Relaxed structures from a DFT study of Mg on Si's site in SiC (P63mc); 4H polytype, on the quasi-cubic site of Si

They can include metastable forms, forms that only their symmetry keeps from distorting, and reference structures, such as a clean host or a free molecule. Many lattices were held, and may come from another functional. Learned potentials proposed many of the starting structures, and made any amorphous part.

A supercell with the defect (80 C, 1 Mg and 79 Si atoms, charge -1, net moment 1 μB), relaxed in HSE06:
160
Lattice="-6.1558 10.6622 0 7.6948 -2.6655 -10.0772 -12.3116 -5.3311 0" pbc="T T T"
Si 0.009 0.005 -10.073
Si -4.649 2.647 -10.068
Si -1.505 2.664 -10.06
C -6.157 -5.328 -8.186
C -3.082 -5.331 -8.188
C -7.695 -2.666 -8.188
C -4.616 -2.662 -8.19
C -1.537 -2.664 -8.19
C 1.543 -2.669 -8.191
C 4.618 -2.669 -8.19
C -9.228 0 -8.186
C -6.156 -0.001 -8.186
C -3.076 0.005 -8.188
C 0.003 0.003 -8.186
C 3.077 -0.003 -8.191
C -10.772 2.665 -8.188
C -7.696 2.666 -8.191
C -4.62 2.668 -8.184
C -1.533 2.67 -8.179
C 1.541 2.667 -8.188
C -6.157 5.33 -8.192
C 0.004 5.332 -8.186
C -3.076 5.32 -8.007
Si -4.62 -6.221 -7.561
Si -6.155 -3.553 -7.558
Si -3.078 -3.553 -7.561
Si 0.007 -3.559 -7.564
Si -7.696 -0.89 -7.557
Si -4.616 -0.887 -7.558
Si -1.537 -0.888 -7.561
Si 1.54 -0.898 -7.561
Si 4.614 -0.898 -7.565
Si -9.235 1.778 -7.56
Si -6.157 1.78 -7.558
Si -3.078 1.785 -7.559
Si 0.001 1.778 -7.553
Si 3.075 1.773 -7.562
Si -7.691 4.446 -7.565
Si 1.536 4.447 -7.559
Si -0.005 7.105 -7.56
Si -4.605 4.454 -7.537
Si -1.549 4.456 -7.533
Si -3.075 7.086 -7.543
C -7.7 -6.22 -5.668
C -9.239 -3.558 -5.669
C -6.156 -3.552 -5.664
C -3.079 -3.552 -5.667
C -10.769 -0.889 -5.66
C -7.696 -0.89 -5.664
C -4.617 -0.887 -5.664
C -1.54 -0.888 -5.667
C 1.535 -0.89 -5.663
C -12.313 1.776 -5.658
C -9.235 1.777 -5.662
C -6.16 1.777 -5.666
C -3.079 1.784 -5.665
C -0.001 1.774 -5.659
C -10.776 4.442 -5.666
C -7.696 4.441 -5.669
C -6.152 7.104 -5.667
C -4.637 4.431 -5.636
C -1.519 4.433 -5.632
C -3.078 7.125 -5.639
Si -6.163 -5.332 -5.052
Si -9.23 5.331 -5.053
Si -3.078 5.33 -5.054
Si -7.701 -2.669 -5.046
Si -4.615 -2.662 -5.031
Si -1.532 -2.669 -5.047
Si -12.307 -0.001 -5.03
Si -9.232 -0.001 -5.038
Si -6.156 0.003 -5.044
Si -3.077 0.007 -5.044
Si -0.001 -0.002 -5.038
Si 3.074 -0.002 -5.043
Si -13.852 2.668 -5.035
Si -10.775 2.666 -5.041
Si -7.694 2.668 -5.042
Si -4.621 2.665 -5.032
Si -1.535 2.667 -5.03
Si 1.538 2.665 -5.04
Si -6.158 5.329 -5.033
Si -4.615 7.997 -5.033
C -9.238 -5.334 -3.151
C -10.778 -2.667 -3.15
C -7.709 -2.673 -3.17
C -6.156 0.007 -3.168
C -3.077 0.008 -3.167
C -7.693 2.667 -3.153
C -12.324 5.325 -3.17
C -9.223 5.328 -3.17
C -3.077 5.329 -3.151
C -7.683 7.99 -3.169
C -4.616 -2.659 -3.134
C -12.306 0.004 -3.141
C -9.233 0 -3.147
C -0.003 -0.003 -3.147
C -13.847 2.665 -3.145
C -10.771 2.668 -3.148
C -4.617 2.66 -3.143
C -1.54 2.663 -3.143
C -6.157 5.331 -3.144
C -4.616 7.996 -3.145
Si -10.775 6.202 -2.56
Si -10.776 -4.444 -2.519
Si -7.698 -4.44 -2.528
Si -12.314 -1.776 -2.517
Si -9.238 -1.78 -2.517
Si -6.186 -1.766 -2.519
Si -3.045 -1.763 -2.51
Si -13.851 0.887 -2.52
Si -10.769 0.892 -2.516
Si -7.69 0.89 -2.52
Si -4.615 0.881 -2.521
Si -1.541 0.888 -2.511
Si -15.388 3.552 -2.519
Si -12.312 3.554 -2.521
Si -9.229 3.558 -2.526
Si -6.153 3.554 -2.519
Si -3.078 3.553 -2.519
Si -7.692 6.225 -2.523
Si -4.613 6.219 -2.52
Si -6.153 8.881 -2.512
C -6.332 -1.694 -0.702
C -10.774 5.973 -0.714
C -9.055 8.974 -0.698
C -10.774 -4.44 -0.624
C -12.32 -1.765 -0.622
C -9.275 -1.778 -0.622
C -13.853 0.884 -0.623
C -10.772 0.896 -0.621
C -7.707 0.913 -0.625
C -4.613 0.882 -0.626
C -1.523 0.92 -0.618
C -12.32 3.535 -0.623
C -9.227 3.549 -0.627
C -15.376 3.555 -0.622
C -6.151 3.557 -0.622
C -3.081 3.554 -0.622
C -13.858 6.224 -0.63
C -7.683 6.227 -0.626
C -4.609 6.22 -0.622
C -6.111 8.882 -0.618
Si -13.85 -2.655 -0.001
Si -10.791 -2.663 -0.002
Si -7.715 -2.647 -0.014
Si -12.311 0.004 -0.003
Si -9.236 0 -0.004
Si -6.165 -0.008 -0.011
Si -3.054 -0.009 -0.016
Si 0 -0.001 -0.005
Si -16.911 2.666 0
Si -13.855 2.656 0.001
Si -10.772 2.669 0.001
Si -4.616 2.654 -0.006
Si -15.393 5.333 -0.005
Si -6.15 5.334 -0.002
Si -3.079 5.326 -0.002
Mg -10.762 8.039 -0.008
Si -7.677 8.023 -0.013
